Relaxed crystal structures

Ba2PdGe3 (Fmmm), relaxed in r2SCAN:
{"group": "Fmmm", "cell": {"a": 8.744, "b": 9.852, "c": 15.15}, "sites": [["Ba", "8f", 0.25, 0.25, 0.25], ["Ba", "8h", 0, 0.2457, 0], ["Pd", "8i", 0, 0, 0.1672], ["Ge", "8i", 0, 0, 0.3333], ["Ge", "16n", 0.2505, 0, 0.0835]]}

Sr2NiGe3 (Fmmm), relaxed in r2SCAN:
{"group": "Fmmm", "cell": {"a": 8.353, "b": 9.343, "c": 14.495}, "sites": [["Sr", "8f", 0.25, 0.25, 0.25], ["Sr", "8h", 0, 0.2463, 0], ["Ni", "8i", 0, 0, 0.3327], ["Ge", "8i", 0, 0, 0.174], ["Ge", "16n", 0.2376, 0, 0.4129]]}

Sr2NiGe3 (P6/mmm), relaxed in r2SCAN:
{"group": "P6/mmm", "cell": {"a": 8.362, "c": 4.665}, "sites": [["Sr", "1a", 0, 0, 0], ["Sr", "3f", 0.5, 0, 0], ["Ni", "2d", "1/3", "2/3", 0.5], ["Ge", "6m", 0.1742, 0.3484, 0.5]]}

Sc6GeS5 (C2/m), relaxed in r2SCAN:
{"group": "C2/m", "cell": {"a": 6.452, "b": 11.171, "c": 6.451, "beta": 109.49}, "sites": [["Sc", "4i", 0.25, 0, 0.7514], ["Sc", "8j", 0.2507, 0.3341, 0.7507], ["Ge", "2a", 0, 0, 0], ["S", "2d", 0, 0.5, 0.5], ["S", "4g", 0, 0.3332, 0], ["S", "4h", 0, 0.1674, 0.5]]}

TaGe2 (P6222), relaxed in r2SCAN:
{"group": "P6_222", "cell": {"a": 4.97, "c": 6.744}, "sites": [["Ta", "3c", 0.5, 0, 0], ["Ge", "6i", 0.1636, 0.3272, 0]]}
